Relaxed structures: Im-3m Nb(111) on P-6m2 InSe(0001)

3 cells of Nb(111) on 4 of InSe(0001), with [11-2] along [11-20]; the film is strained by −0.2% and −0.2% in the plane and +0.6% along its normal. The learned potential PET-MAD placed the film on the substrate, for up to three pairs of terminations. DFT then relaxed up to 6 Å on each side of the interface, with the rest of the substrate held and the rest of the film rigid, and the same atoms of each slab alone.

The interface (In32Nb39Se32), relaxed in r2SCAN+rVV10:
103
Lattice="8.0519 0 0 -4.026 6.9732 0 0 0 57.6" pbc="T T F"
Se 0.005 0.007 7.268
Se 4.031 0.007 7.268
Se -2.008 3.493 7.268
Se 2.018 3.493 7.268
In 0.005 2.331 8.54
In 4.031 2.331 8.54
In -2.008 5.817 8.54
In 2.018 5.817 8.54
In 0 2.324 11.329
In 4.026 2.324 11.329
In -2.013 5.811 11.329
In 2.013 5.811 11.329
Se 0 0 12.597
Se 4.026 0 12.597
Se -2.013 3.487 12.597
Se 2.013 3.487 12.597
Se 2.013 1.162 15.719
Se 6.039 1.162 15.719
Se 0 4.649 15.719
Se 4.026 4.649 15.719
In 0 0 16.987
In 4.026 0 16.987
In -2.013 3.487 16.987
In 2.013 3.487 16.987
In 0 0 19.775
In 4.026 0 19.775
In -2.013 3.487 19.775
In 2.013 3.487 19.775
Se 2.013 1.162 21.043
Se 6.039 1.162 21.043
Se 0 4.649 21.043
Se 4.026 4.649 21.043
Se 0 0 24.164
Se 4.026 0 24.164
Se -2.013 3.487 24.164
Se 2.013 3.487 24.164
In 0 2.324 25.432
In 4.026 2.324 25.432
In -2.013 5.811 25.432
In 2.013 5.811 25.432
In 0 2.324 28.22
In 4.026 2.324 28.22
In -2.013 5.811 28.22
In 2.013 5.811 28.22
Se 0 0 29.488
Se 4.026 0 29.488
Se -2.013 3.487 29.488
Se 2.013 3.487 29.488
Se 2.013 1.162 32.609
Se 6.039 1.162 32.609
Se 0 4.649 32.609
Se 4.026 4.649 32.609
In 1.992 3.492 33.731
In 3.999 0.018 33.969
In 6.033 3.47 33.983
In 3.995 6.932 33.957
In 5.855 0.17 36.279
In 2.852 3.293 36.318
In -2.217 6.439 36.261
In -1.866 3.325 37.042
Se 0.699 1.696 37.621
Se 0.71 4.909 37.66
Se 3.9 1.075 38.634
Se 3.885 5.538 38.634
Nb 6.587 1.064 39.073
Nb 2.431 3.304 39.097
Nb -1.469 5.579 39.093
Nb 5.201 3.325 39.975
Nb 1.212 0.965 40.099
Nb 1.214 5.694 40.108
Nb -0.189 3.303 40.987
Nb 3.854 0.999 41.176
Nb 3.872 5.655 41.174
Nb 6.551 1.016 41.985
Nb 2.528 3.326 42.002
Nb -1.491 5.639 41.986
Nb 1.181 1.022 42.979
Nb 5.23 3.326 42.96
Nb 1.195 5.649 42.963
Nb -0.155 3.334 43.942
Nb 3.877 1.014 44.005
Nb 3.885 5.659 43.994
Nb 6.587 1.03 44.883
Nb 2.561 3.355 44.883
Nb -1.465 5.679 44.883
Nb 1.217 1.03 45.829
Nb 5.243 3.355 45.829
Nb 1.217 5.679 45.829
Nb 3.899 1.03 46.794
Nb -0.127 3.354 46.794
Nb 3.899 5.679 46.794
Nb 6.584 1.032 47.712
Nb 2.558 3.356 47.712
Nb -1.468 5.68 47.712
Nb 1.217 1.032 48.778
Nb 5.243 3.356 48.778
Nb 1.217 5.681 48.778
Nb 3.899 1.031 49.592
Nb -0.127 3.355 49.592
Nb 3.899 5.68 49.592
Nb 6.58 1.034 50.291
Nb 2.554 3.359 50.291
Nb -1.472 5.683 50.291

The strained slab of Im-3m Nb(111) alone (Nb39), relaxed in r2SCAN+rVV10:
39
Lattice="8.0519 0 0 -4.026 6.9732 0 0 0 24" pbc="T T F"
Nb 6.527 0.967 6.648
Nb 2.504 3.293 6.648
Nb -1.525 5.619 6.648
Nb 1.157 0.961 7.305
Nb 5.183 3.285 7.305
Nb 1.157 5.61 7.306
Nb 3.835 0.95 8.124
Nb -0.191 3.275 8.125
Nb 3.835 5.599 8.125
Nb 6.518 0.951 9.209
Nb 2.493 3.275 9.209
Nb -1.534 5.6 9.209
Nb 1.157 0.961 10.096
Nb 5.182 3.286 10.096
Nb 1.157 5.61 10.096
Nb 3.844 0.967 11.056
Nb -0.182 3.291 11.056
Nb 3.844 5.616 11.056
Nb 6.544 0.994 11.996
Nb 2.518 3.318 11.996
Nb -1.508 5.642 11.996
Nb 1.174 0.994 12.942
Nb 5.2 3.318 12.942
Nb 1.174 5.642 12.942
Nb 3.856 0.993 13.907
Nb -0.171 3.318 13.907
Nb 3.856 5.642 13.907
Nb 6.541 0.995 14.826
Nb 2.515 3.319 14.826
Nb -1.511 5.644 14.826
Nb 1.174 0.995 15.891
Nb 5.2 3.32 15.891
Nb 1.174 5.644 15.891
Nb 3.856 0.994 16.705
Nb -0.17 3.318 16.705
Nb 3.856 5.643 16.705
Nb 6.537 0.998 17.405
Nb 2.511 3.322 17.405
Nb -1.515 5.647 17.405
